Relaxed structures: BaPtAs2O8

In BaPtAs2O8, every Ba atom was replaced by Ca or Sr. Each began in the structure of BaPtAs2O8, and the atoms and the lattice relaxed within its symmetry.

CaPtAs2O8 (C2/m), relaxed in PBEsol (doubtful: two programs disagree under PBEsol):
{"group": "C2/m", "cell": {"a": 8.032, "b": 5.461, "c": 7.097, "beta": 91.42}, "sites": [["As", "4i", 0.1393, 0.5, 0.2855], ["Ca", "2a", 0, 0, 0], ["O", "4i", 0.2196, 0.5, 0.0731], ["O", "4i", 0.247, 0, 0.5087], ["O", "8j", 0.01, 0.2427, 0.2882], ["Pt", "2c", 0, 0, 0.5]]}

SrPtAs2O8 (C2/m), relaxed in PBEsol (doubtful: two programs disagree under PBEsol):
{"group": "C2/m", "cell": {"a": 8.049, "b": 5.438, "c": 7.476, "beta": 93.34}, "sites": [["As", "4i", 0.132, 0.5, 0.2945], ["O", "4i", 0.2006, 0.5, 0.089], ["O", "4i", 0.2464, 0, 0.5114], ["O", "8j", 0.0032, 0.2429, 0.2989], ["Pt", "2c", 0, 0, 0.5], ["Sr", "2a", 0, 0, 0]]}

SrPtAs2O8 (C2/m), held on the lattice of BaPtAs2O8, relaxed in r2SCAN (doubtful: two programs disagree under PBEsol):
{"group": "C2/m", "cell": {"a": 8.152, "b": 5.436, "c": 7.887, "beta": 95.18}, "sites": [["As", "4i", 0.1295, 0.5, 0.2985], ["O", "4i", 0.1944, 0.5, 0.1045], ["O", "4i", 0.2445, 0, 0.5195], ["O", "8j", 0.0056, 0.2414, 0.304], ["Pt", "2c", 0, 0, 0.5], ["Sr", "2a", 0, 0, 0]]}

SrPtAs2O8 (C2/m), held on the lattice of BaPtAs2O8, relaxed in PBEsol (doubtful: two programs disagree under PBEsol):
{"group": "C2/m", "cell": {"a": 8.142, "b": 5.434, "c": 7.832, "beta": 94.78}, "sites": [["As", "4i", 0.1315, 0.5, 0.2985], ["O", "4i", 0.197, 0.5, 0.1017], ["O", "4i", 0.244, 0, 0.516], ["O", "8j", 0.0056, 0.2397, 0.3029], ["Pt", "2c", 0, 0, 0.5], ["Sr", "2a", 0, 0, 0]]}
